Relaxed structures: Fm-3m Al(111) on Pm-3m CsBr(110)

15 cells of Al(111) on 4 of CsBr(110), with [10-1] along [001]; the film is strained by +1.2% and −0.8% in the plane and +0.0% along its normal. The learned potential PET-MAD placed the film on the substrate, for up to three pairs of terminations. DFT then relaxed up to 6 Å on each side of the interface, with the rest of the substrate held and the rest of the film rigid, and the same atoms of each slab alone.

The interface (Al90Br24Cs24), relaxed in r2SCAN+rVV10:
138
Lattice="-8.5418 0 0 -4.2709 -12.0799 0 0 0 43.2" pbc="T T F"
Cs -8.541 -9.061 6.563
Cs -4.271 -9.061 6.563
Br -6.407 -6.045 6.55
Br -2.136 -6.045 6.55
Cs -8.542 -3.021 6.563
Cs -4.271 -3.021 6.563
Br -6.407 -0.004 6.55
Br -2.136 -0.004 6.55
Cs -12.802 -12.071 9.574
Cs -8.531 -12.071 9.574
Br -10.686 -9.062 9.568
Br -6.415 -9.062 9.568
Cs -8.531 -6.031 9.574
Cs -4.26 -6.031 9.574
Br -6.415 -3.022 9.568
Br -2.144 -3.022 9.568
Cs -8.542 -9.06 12.603
Cs -4.271 -9.06 12.603
Br -6.406 -6.04 12.603
Br -2.135 -6.04 12.603
Cs -8.542 -3.02 12.603
Cs -4.271 -3.02 12.603
Br -6.406 0 12.603
Br -2.135 0 12.603
Br -10.677 -9.06 15.623
Br -6.406 -9.06 15.623
Cs -8.542 -6.04 15.623
Cs -4.271 -6.04 15.623
Br -6.406 -3.02 15.623
Br -2.135 -3.02 15.623
Cs -4.271 0 15.623
Cs 0 0 15.623
Br -6.411 -12.06 18.632
Cs -8.547 -9.063 18.647
Br -6.414 -6.045 18.63
Br -2.144 -6.044 18.591
Cs -8.548 -3.026 18.643
Cs -4.275 -3.024 18.635
Br -6.412 -0.019 18.627
Cs -4.281 -9.061 18.655
Br -10.682 -9.076 21.605
Cs -8.601 -6.043 21.562
Cs -4.229 -6.042 21.566
Br -2.14 -3.015 21.592
Cs -8.543 -0.012 21.595
Cs -4.279 -0.017 21.593
Br -6.417 -9.012 21.741
Br -6.415 -3.085 21.715
Al -6.464 -8.51 25.053
Al -6.464 -3.67 25.069
Al -10.735 -10.922 25.198
Al -7.888 -10.914 25.239
Al -5.044 -10.917 25.233
Al -9.31 -8.507 25.171
Al -3.619 -8.507 25.172
Al -5.053 -6.089 25.246
Al -2.191 -6.088 25.21
Al -9.309 -3.675 25.168
Al -3.62 -3.674 25.174
Al -7.886 -1.262 25.235
Al -5.046 -1.26 25.235
Al -2.194 -1.255 25.19
Al -7.878 -6.089 25.25
Al -9.303 -10.113 27.532
Al -6.454 -10.107 27.527
Al -3.607 -10.114 27.532
Al -10.726 -7.699 27.524
Al -7.872 -7.708 27.519
Al -5.037 -7.708 27.519
Al -9.304 -5.28 27.529
Al -6.455 -5.274 27.525
Al -3.606 -5.281 27.532
Al -7.874 -2.879 27.518
Al -5.034 -2.878 27.519
Al -2.184 -2.871 27.523
Al -3.604 -0.453 27.538
Al -0.765 -0.453 27.536
Al -6.455 -0.448 27.535
Al -12.13 -11.737 29.814
Al -9.283 -11.737 29.814
Al -6.436 -11.737 29.814
Al -10.707 -9.321 29.814
Al -7.86 -9.321 29.814
Al -5.012 -9.321 29.814
Al -9.283 -6.905 29.814
Al -6.436 -6.905 29.814
Al -3.589 -6.905 29.814
Al -7.86 -4.489 29.814
Al -5.012 -4.489 29.814
Al -2.165 -4.489 29.814
Al -6.436 -2.073 29.814
Al -3.589 -2.073 29.814
Al -0.742 -2.073 29.814
Al -10.707 -10.932 32.111
Al -7.86 -10.932 32.111
Al -5.012 -10.932 32.111
Al -9.283 -8.516 32.111
Al -6.436 -8.516 32.111
Al -3.589 -8.516 32.111
Al -7.86 -6.1 32.111
Al -5.012 -6.1 32.111
Al -2.165 -6.1 32.111
Al -9.283 -3.684 32.111
Al -6.436 -3.684 32.111
Al -3.589 -3.684 32.111
Al -7.86 -1.268 32.111
Al -5.012 -1.268 32.111
Al -2.165 -1.268 32.111
Al -9.281 -10.14 34.404
Al -6.433 -10.14 34.404
Al -3.586 -10.14 34.404
Al -10.704 -7.724 34.404
Al -7.857 -7.724 34.404
Al -5.01 -7.724 34.404
Al -9.281 -5.308 34.404
Al -6.433 -5.308 34.404
Al -3.586 -5.308 34.404
Al -7.857 -2.892 34.404
Al -5.01 -2.892 34.404
Al -2.163 -2.892 34.404
Al -6.433 -0.476 34.404
Al -3.586 -0.476 34.404
Al -0.739 -0.476 34.404
Al -12.13 -11.757 36.721
Al -9.283 -11.757 36.721
Al -6.435 -11.757 36.721
Al -10.706 -9.341 36.721
Al -7.859 -9.341 36.721
Al -5.012 -9.341 36.721
Al -9.283 -6.925 36.721
Al -6.435 -6.925 36.721
Al -3.588 -6.925 36.721
Al -7.859 -4.508 36.721
Al -5.012 -4.508 36.721
Al -2.164 -4.508 36.721
Al -6.435 -2.092 36.721
Al -3.588 -2.092 36.721
Al -0.741 -2.092 36.721

The strained slab of Fm-3m Al(111) alone (Al90), relaxed in r2SCAN+rVV10:
90
Lattice="-8.5418 0 0 -4.2709 -12.0799 0 0 0 25.6" pbc="T T F"
Al -10.733 -10.924 7.043
Al -7.885 -10.924 7.043
Al -5.038 -10.924 7.043
Al -9.309 -8.508 7.043
Al -6.462 -8.508 7.043
Al -3.614 -8.508 7.043
Al -7.885 -6.092 7.043
Al -5.038 -6.092 7.043
Al -2.191 -6.092 7.043
Al -9.309 -3.676 7.043
Al -6.462 -3.676 7.043
Al -3.614 -3.676 7.043
Al -7.885 -1.26 7.043
Al -5.038 -1.26 7.043
Al -2.191 -1.26 7.043
Al -9.305 -10.121 9.358
Al -6.458 -10.121 9.358
Al -3.611 -10.121 9.358
Al -10.729 -7.705 9.358
Al -7.881 -7.705 9.358
Al -5.034 -7.705 9.358
Al -9.305 -5.289 9.358
Al -6.458 -5.289 9.358
Al -3.611 -5.289 9.358
Al -7.881 -2.873 9.358
Al -5.034 -2.873 9.358
Al -2.187 -2.873 9.358
Al -6.458 -0.457 9.358
Al -3.611 -0.457 9.358
Al -0.763 -0.457 9.358
Al -12.154 -11.741 11.651
Al -9.306 -11.741 11.651
Al -6.459 -11.741 11.651
Al -10.73 -9.325 11.651
Al -7.883 -9.325 11.651
Al -5.036 -9.325 11.651
Al -9.306 -6.909 11.651
Al -6.459 -6.909 11.651
Al -3.612 -6.909 11.651
Al -7.883 -4.493 11.651
Al -5.036 -4.493 11.651
Al -2.188 -4.493 11.651
Al -6.459 -2.077 11.651
Al -3.612 -2.077 11.651
Al -0.765 -2.077 11.651
Al -10.73 -10.935 13.948
Al -7.883 -10.935 13.948
Al -5.036 -10.935 13.948
Al -9.306 -8.519 13.948
Al -6.459 -8.519 13.948
Al -3.612 -8.519 13.948
Al -7.883 -6.103 13.948
Al -5.036 -6.103 13.948
Al -2.188 -6.103 13.948
Al -9.306 -3.687 13.948
Al -6.459 -3.687 13.948
Al -3.612 -3.687 13.948
Al -7.883 -1.272 13.948
Al -5.036 -1.272 13.948
Al -2.188 -1.272 13.948
Al -9.304 -10.143 16.241
Al -6.457 -10.143 16.241
Al -3.609 -10.143 16.241
Al -10.727 -7.727 16.241
Al -7.88 -7.727 16.241
Al -5.033 -7.727 16.241
Al -9.304 -5.311 16.241
Al -6.457 -5.311 16.241
Al -3.609 -5.311 16.241
Al -7.88 -2.895 16.241
Al -5.033 -2.895 16.241
Al -2.186 -2.895 16.241
Al -6.457 -0.479 16.241
Al -3.609 -0.479 16.241
Al -0.762 -0.479 16.241
Al -12.153 -11.76 18.558
Al -9.306 -11.76 18.558
Al -6.458 -11.76 18.558
Al -10.729 -9.344 18.558
Al -7.882 -9.344 18.558
Al -5.035 -9.344 18.558
Al -9.306 -6.928 18.558
Al -6.458 -6.928 18.558
Al -3.611 -6.928 18.558
Al -7.882 -4.512 18.558
Al -5.035 -4.512 18.558
Al -2.188 -4.512 18.558
Al -6.458 -2.096 18.558
Al -3.611 -2.096 18.558
Al -0.764 -2.096 18.558
